Relaxed structures from a DFT study of atomic H adsorbed on Si-terminated IrSi(011) (axes b < a < c)

They can include metastable forms and reference structures, such as a clean host or a free molecule. Learned potentials proposed many of the starting structures, and made any amorphous part.

A slab (HIr48Si48), relaxed in rev-vdW-DF2 with the first 48 atoms held:
97
Lattice="13.176 0 0 -5.5698 11.9409 0 0 0 22.5" pbc="T T F"
Si 6.923 2.416 6
Si -0.296 2.818 6
Si 2.237 5.401 6
Si 8.194 5.803 6
Si -2.449 8.386 6
Si 3.507 8.788 6
Si 6.04 11.371 6
Si -1.179 11.774 6
Ir 0.398 0.6 6.788
Ir 4.62 2.107 6.788
Ir 8.888 3.585 6.788
Ir -0.066 5.092 6.788
Ir 4.201 6.571 6.788
Ir 8.423 8.078 6.788
Ir -0.485 9.556 6.788
Ir 3.737 11.063 6.788
Ir 6.696 0.194 7.05
Ir 10.963 1.672 7.05
Ir 2.009 3.179 7.05
Ir 6.277 4.657 7.05
Ir -2.677 6.164 7.05
Ir 1.59 7.643 7.05
Ir 5.812 9.15 7.05
Ir -3.096 10.628 7.05
Si 2.703 0.961 7.837
Si 8.66 1.364 7.837
Si 11.193 3.947 7.837
Si 3.973 4.349 7.837
Si 6.506 6.932 7.837
Si -0.713 7.334 7.837
Si 1.82 9.917 7.837
Si 7.777 10.319 7.837
Si 12.434 0.724 8.916
Si 5.215 1.126 8.916
Si 7.747 3.709 8.916
Si 0.528 4.111 8.916
Si 3.061 6.694 8.916
Si 9.018 7.096 8.916
Si -1.625 9.68 8.916
Si 4.331 10.082 8.916
Ir 10.131 0.415 9.704
Ir 1.222 1.894 9.704
Ir 5.444 3.401 9.704
Ir 9.712 4.879 9.704
Ir 0.758 6.386 9.704
Ir 5.025 7.864 9.704
Ir -3.929 9.371 9.704
Ir 0.339 10.849 9.704
Ir 7.526 1.503 9.914
Ir -1.376 2.978 9.913
Ir 2.838 4.49 9.915
Ir 7.11 5.955 9.903
Ir -1.849 7.474 9.912
Ir 2.428 8.951 9.914
Ir -2.258 11.928 9.909
Ir 6.644 10.451 9.966
Si 3.513 2.273 10.746
Si 9.505 2.655 10.748
Si -1.176 5.259 10.744
Si 4.819 5.637 10.734
Si 7.341 8.224 10.727
Si 0.131 8.625 10.743
Si -4.536 11.611 10.737
Si 2.628 11.229 10.751
Si 0.113 2.157 11.882
Si 6.145 2.498 11.882
Si 8.604 5.145 11.879
Si 1.45 5.492 11.881
Si 3.913 8.132 11.87
Si -3.224 8.487 11.879
Si -0.762 11.111 11.881
Si 5.254 11.473 11.874
Ir 6.851 0.296 12.6
Ir 10.987 1.865 12.596
Ir 2.164 3.283 12.595
Ir 6.301 4.832 12.577
Ir -2.529 6.276 12.59
Ir 1.613 7.83 12.586
Ir -3.063 10.82 12.597
Ir 5.896 9.276 12.739
Ir 4.201 1.356 12.809
Ir 8.381 2.896 12.81
Ir -0.489 4.347 12.81
Ir 3.694 5.871 12.795
Ir 7.994 7.345 12.815
Ir -0.99 8.863 12.809
Ir 3.305 10.329 12.828
Ir 7.5 11.842 12.778
Si 9.102 0.67 13.422
Si 1.861 1.069 13.412
Si 4.419 3.635 13.414
Si 10.354 4.061 13.416
Si -0.271 6.627 13.418
Si 5.677 7.001 13.383
Si 8.25 9.615 13.415
Si 0.979 10.023 13.423
H 5.536 9.528 14.283

A slab (HIr48Si48), relaxed in rev-vdW-DF2 with the first 48 atoms held:
97
Lattice="13.176 0 0 -5.5698 11.9409 0 0 0 22.5" pbc="T T F"
Si 6.923 2.416 6
Si -0.296 2.818 6
Si 2.237 5.401 6
Si 8.194 5.803 6
Si -2.449 8.386 6
Si 3.507 8.788 6
Si 6.04 11.371 6
Si -1.179 11.774 6
Ir 0.398 0.6 6.788
Ir 4.62 2.107 6.788
Ir 8.888 3.585 6.788
Ir -0.066 5.092 6.788
Ir 4.201 6.571 6.788
Ir 8.423 8.078 6.788
Ir -0.485 9.556 6.788
Ir 3.737 11.063 6.788
Ir 6.696 0.194 7.05
Ir 10.963 1.672 7.05
Ir 2.009 3.179 7.05
Ir 6.277 4.657 7.05
Ir -2.677 6.164 7.05
Ir 1.59 7.643 7.05
Ir 5.812 9.15 7.05
Ir -3.096 10.628 7.05
Si 2.703 0.961 7.837
Si 8.66 1.364 7.837
Si 11.193 3.947 7.837
Si 3.973 4.349 7.837
Si 6.506 6.932 7.837
Si -0.713 7.334 7.837
Si 1.82 9.917 7.837
Si 7.777 10.319 7.837
Si 12.434 0.724 8.916
Si 5.215 1.126 8.916
Si 7.747 3.709 8.916
Si 0.528 4.111 8.916
Si 3.061 6.694 8.916
Si 9.018 7.096 8.916
Si -1.625 9.68 8.916
Si 4.331 10.082 8.916
Ir 10.131 0.415 9.704
Ir 1.222 1.894 9.704
Ir 5.444 3.401 9.704
Ir 9.712 4.879 9.704
Ir 0.758 6.386 9.704
Ir 5.025 7.864 9.704
Ir -3.929 9.371 9.704
Ir 0.339 10.849 9.704
Ir 7.522 1.5 9.907
Ir -1.374 2.973 9.904
Ir 2.837 4.49 9.91
Ir 7.119 5.962 9.905
Ir -1.851 7.476 9.891
Ir 2.426 8.949 9.915
Ir 6.641 10.46 9.912
Ir -2.258 11.932 9.913
Si 3.513 2.273 10.744
Si 9.509 2.657 10.733
Si -1.178 5.259 10.728
Si 4.82 5.64 10.739
Si 7.321 8.24 10.738
Si 0.132 8.618 10.75
Si -4.549 11.603 10.747
Si 2.633 11.226 10.754
Si 0.114 2.141 11.876
Si 6.144 2.499 11.879
Si 8.652 5.105 11.932
Si 1.453 5.495 11.889
Si 3.915 8.129 11.886
Si -3.218 8.49 11.876
Si -0.761 11.109 11.889
Si 5.268 11.465 11.887
Ir -2.5 6.279 12.531
Ir 6.865 0.293 12.598
Ir 10.976 1.87 12.555
Ir 2.167 3.283 12.582
Ir 6.308 4.845 12.568
Ir 1.612 7.821 12.606
Ir 5.981 9.249 12.584
Ir -3.065 10.818 12.608
Ir 4.207 1.361 12.81
Ir 8.375 2.882 12.762
Ir -0.505 4.314 12.766
Ir 3.699 5.879 12.804
Ir 8.021 7.316 12.794
Ir -0.985 8.863 12.813
Ir 3.336 10.317 12.82
Ir 7.504 11.848 12.808
Si 9.121 0.67 13.43
Si 1.873 1.073 13.415
Si 4.425 3.646 13.405
Si -0.288 6.598 13.42
Si 5.685 7.034 13.399
Si 8.23 9.6 13.415
Si 0.993 10.02 13.411
Si 10.364 4.048 13.632
H 10.206 4.189 15.118

A slab (HIr48Si48), relaxed in rev-vdW-DF2 with the first 48 atoms held:
97
Lattice="13.176 0 0 -5.5698 11.9409 0 0 0 22.5" pbc="T T F"
Si 6.923 2.416 6
Si -0.296 2.818 6
Si 2.237 5.401 6
Si 8.194 5.803 6
Si -2.449 8.386 6
Si 3.507 8.788 6
Si 6.04 11.371 6
Si -1.179 11.774 6
Ir 0.398 0.6 6.788
Ir 4.62 2.107 6.788
Ir 8.888 3.585 6.788
Ir -0.066 5.092 6.788
Ir 4.201 6.571 6.788
Ir 8.423 8.078 6.788
Ir -0.485 9.556 6.788
Ir 3.737 11.063 6.788
Ir 6.696 0.194 7.05
Ir 10.963 1.672 7.05
Ir 2.009 3.179 7.05
Ir 6.277 4.657 7.05
Ir -2.677 6.164 7.05
Ir 1.59 7.643 7.05
Ir 5.812 9.15 7.05
Ir -3.096 10.628 7.05
Si 2.703 0.961 7.837
Si 8.66 1.364 7.837
Si 11.193 3.947 7.837
Si 3.973 4.349 7.837
Si 6.506 6.932 7.837
Si -0.713 7.334 7.837
Si 1.82 9.917 7.837
Si 7.777 10.319 7.837
Si 12.434 0.724 8.916
Si 5.215 1.126 8.916
Si 7.747 3.709 8.916
Si 0.528 4.111 8.916
Si 3.061 6.694 8.916
Si 9.018 7.096 8.916
Si -1.625 9.68 8.916
Si 4.331 10.082 8.916
Ir 10.131 0.415 9.704
Ir 1.222 1.894 9.704
Ir 5.444 3.401 9.704
Ir 9.712 4.879 9.704
Ir 0.758 6.386 9.704
Ir 5.025 7.864 9.704
Ir -3.929 9.371 9.704
Ir 0.339 10.849 9.704
Ir 7.536 1.516 9.926
Ir -1.377 2.982 9.916
Ir 2.837 4.486 9.908
Ir -1.845 7.477 9.916
Ir 2.43 8.951 9.914
Ir 6.639 10.461 9.914
Ir -2.257 11.935 9.916
Ir 7.106 5.963 9.955
Si 3.515 2.276 10.74
Si 4.803 5.649 10.73
Si 0.14 8.623 10.749
Si -4.551 11.61 10.748
Si 9.501 2.663 10.761
Si -1.168 5.262 10.754
Si 7.313 8.258 10.751
Si 2.632 11.231 10.751
Si 0.111 2.159 11.88
Si 6.161 2.52 11.86
Si 8.629 5.156 11.869
Si 1.482 5.508 11.882
Si 3.942 8.135 11.886
Si -3.214 8.491 11.884
Si -0.754 11.112 11.882
Si 5.264 11.473 11.885
Ir 6.864 0.313 12.598
Ir 10.972 1.877 12.584
Ir 2.171 3.286 12.583
Ir -2.498 6.281 12.609
Ir 1.639 7.838 12.599
Ir 5.981 9.267 12.618
Ir -3.064 10.827 12.6
Ir 4.21 1.361 12.8
Ir -0.462 4.352 12.816
Ir 6.349 4.804 12.751
Ir 3.734 5.879 12.808
Ir 8.019 7.338 12.798
Ir -0.975 8.872 12.813
Ir 3.329 10.322 12.818
Ir 7.499 11.86 12.807
Ir 8.411 2.914 12.929
Si 9.113 0.658 13.439
Si 1.873 1.077 13.413
Si 4.402 3.631 13.418
Si 10.402 4.077 13.44
Si -0.242 6.636 13.419
Si 5.692 7.053 13.43
Si 8.238 9.619 13.418
Si 0.999 10.033 13.421
H 7.288 4.012 13.968

A slab (HIr48Si48), relaxed in rev-vdW-DF2 with the first 48 atoms held:
97
Lattice="13.176 0 0 -5.5698 11.9409 0 0 0 22.5" pbc="T T F"
Si 6.923 2.416 6
Si -0.296 2.818 6
Si 2.237 5.401 6
Si 8.194 5.803 6
Si -2.449 8.386 6
Si 3.507 8.788 6
Si 6.04 11.371 6
Si -1.179 11.774 6
Ir 0.398 0.6 6.788
Ir 4.62 2.107 6.788
Ir 8.888 3.585 6.788
Ir -0.066 5.092 6.788
Ir 4.201 6.571 6.788
Ir 8.423 8.078 6.788
Ir -0.485 9.556 6.788
Ir 3.737 11.063 6.788
Ir 6.696 0.194 7.05
Ir 10.963 1.672 7.05
Ir 2.009 3.179 7.05
Ir 6.277 4.657 7.05
Ir -2.677 6.164 7.05
Ir 1.59 7.643 7.05
Ir 5.812 9.15 7.05
Ir -3.096 10.628 7.05
Si 2.703 0.961 7.837
Si 8.66 1.364 7.837
Si 11.193 3.947 7.837
Si 3.973 4.349 7.837
Si 6.506 6.932 7.837
Si -0.713 7.334 7.837
Si 1.82 9.917 7.837
Si 7.777 10.319 7.837
Si 12.434 0.724 8.916
Si 5.215 1.126 8.916
Si 7.747 3.709 8.916
Si 0.528 4.111 8.916
Si 3.061 6.694 8.916
Si 9.018 7.096 8.916
Si -1.625 9.68 8.916
Si 4.331 10.082 8.916
Ir 10.131 0.415 9.704
Ir 1.222 1.894 9.704
Ir 5.444 3.401 9.704
Ir 9.712 4.879 9.704
Ir 0.758 6.386 9.704
Ir 5.025 7.864 9.704
Ir -3.929 9.371 9.704
Ir 0.339 10.849 9.704
Ir 3.317 0.008 9.926
Ir -1.374 2.975 9.914
Ir 2.843 4.491 9.916
Ir 7.115 5.966 9.916
Ir -1.847 7.478 9.916
Ir 2.425 8.945 9.908
Ir 6.643 10.464 9.913
Ir 7.528 1.497 9.955
Si -1.173 5.261 10.748
Si 7.314 8.25 10.749
Si 0.135 8.625 10.74
Si 2.647 11.219 10.73
Si 3.525 2.273 10.76
Si 9.521 2.655 10.751
Si 4.821 5.644 10.753
Si -4.552 11.61 10.751
Si 0.125 2.158 11.885
Si 6.155 2.535 11.869
Si 8.612 5.154 11.884
Si 1.468 5.491 11.88
Si 3.924 8.15 11.882
Si -3.227 8.492 11.882
Si -0.761 11.126 11.861
Si 5.265 11.489 11.886
Ir 10.998 1.875 12.617
Ir 2.191 3.274 12.584
Ir 6.307 4.869 12.608
Ir -2.511 6.278 12.6
Ir 1.619 7.834 12.583
Ir 5.97 9.277 12.599
Ir -3.059 10.831 12.597
Ir 6.799 0.321 12.757
Ir 8.389 2.907 12.798
Ir -0.47 4.347 12.807
Ir 3.698 5.9 12.816
Ir 8.011 7.345 12.813
Ir -0.988 8.869 12.8
Ir 3.308 10.347 12.808
Ir 7.505 11.859 12.818
Ir 4.215 1.391 12.927
Si 9.115 0.677 13.431
Si 1.873 1.073 13.439
Si 4.426 3.687 13.439
Si 10.363 4.069 13.418
Si -0.257 6.63 13.413
Si 5.675 7.064 13.418
Si 8.229 9.624 13.421
Si 0.989 10.001 13.419
H 5.683 0.838 13.971
